Relaxed structures: Pm-3m CsCl(110) on R3m CsGeI3(11-20)

2 cells of CsCl(110) on 1 of CsGeI3(11-20), with [1-10] along [1-10-1]; the film is strained by +4.9% and +1.9% in the plane and −2.3% along its normal. The learned potential PET-MAD placed the film on the substrate, for up to three pairs of terminations. DFT then relaxed up to 6 Å on each side of the interface, with the rest of the substrate held and the rest of the film rigid, and the same atoms of each slab alone.

The interface (14 Cl, 20 Cs, 6 Ge and 18 I atoms), relaxed in r2SCAN+rVV10:
58
Lattice="5.9553 0 0 0.2331 8.5009 0 0 0 57.6" pbc="T T F"
I 3.172 2.799 6.61
Ge 3.184 0.594 8.201
I 5.899 0.033 8.286
Cs 0.163 4.217 8.764
I 3.145 6.309 10.515
I 3.036 1.965 10.58
I 6.019 4.215 12.622
Ge 3.276 4.501 12.622
Cs 6.187 8.499 12.622
I 3.01 2.07 14.725
I 3.126 6.321 14.687
Ge 3.16 0.25 16.791
Cs 6.07 4.248 16.791
I 6.135 8.465 16.791
I 3.01 2.07 18.857
I 3.126 6.321 18.895
I 6.019 4.215 20.961
Ge 3.276 4.501 20.961
Cs 6.187 8.499 20.961
I 3.126 6.321 23.027
I 3.01 2.07 23.065
Ge 3.16 0.25 25.13
Cs 6.07 4.248 25.13
I 6.135 8.465 25.13
I 3.046 2.08 27.216
I 3.157 6.159 27.232
Cs 0.033 0.046 28.912
Ge 3.239 5.056 29.777
I 6.024 4.542 29.878
I 3.249 7.406 31.058
Cs 0.266 7.088 33.94
Cl 3.093 0.826 34.023
Cs 0.166 2.907 33.963
Cl 3.181 4.941 33.973
Cl 0.103 0.745 36.745
Cs 3.14 2.886 36.781
Cl 0.215 5.016 36.752
Cs 3.249 7.134 36.755
Cl 3.08 0.756 39.592
Cs 0.16 2.881 39.592
Cl 3.196 5.007 39.592
Cs 0.277 7.132 39.592
Cl 0.102 0.756 42.419
Cs 3.138 2.881 42.419
Cl 0.219 5.007 42.419
Cs 3.255 7.132 42.419
Cl 3.08 0.756 45.245
Cs 0.16 2.881 45.245
Cl 3.196 5.007 45.245
Cs 0.277 7.132 45.245
Cl 0.094 0.752 48.089
Cs 3.15 2.89 48.083
Cl 0.211 5.002 48.089
Cs 3.266 7.141 48.083
Cl 3.075 0.753 50.892
Cs 0.16 2.881 50.899
Cl 3.192 5.003 50.892
Cs 0.276 7.132 50.899

The strained slab of Pm-3m CsCl(110) alone (14 Cl and 14 Cs atoms), relaxed in r2SCAN+rVV10:
28
Lattice="5.9553 0 0 0.2331 8.5009 0 0 0 30.24" pbc="T T F"
Cl 3.061 0.76 6.633
Cs 0.155 2.898 6.628
Cl 3.182 5.01 6.641
Cs 0.283 7.142 6.63
Cl 0.098 0.756 9.433
Cs 3.125 2.87 9.444
Cl 0.206 5.005 9.438
Cs 3.254 7.128 9.445
Cl 3.086 0.748 12.305
Cs 0.166 2.873 12.305
Cl 3.202 4.998 12.305
Cs 0.283 7.123 12.305
Cl 0.108 0.748 15.131
Cs 3.144 2.873 15.131
Cl 0.224 4.998 15.131
Cs 3.26 7.123 15.131
Cl 3.086 0.748 17.958
Cs 0.166 2.873 17.958
Cl 3.202 4.998 17.958
Cs 0.283 7.123 17.958
Cl 0.1 0.743 20.802
Cs 3.156 2.882 20.795
Cl 0.216 4.994 20.802
Cs 3.272 7.132 20.795
Cl 3.081 0.744 23.605
Cs 0.165 2.873 23.612
Cl 3.197 4.995 23.605
Cs 0.282 7.123 23.612
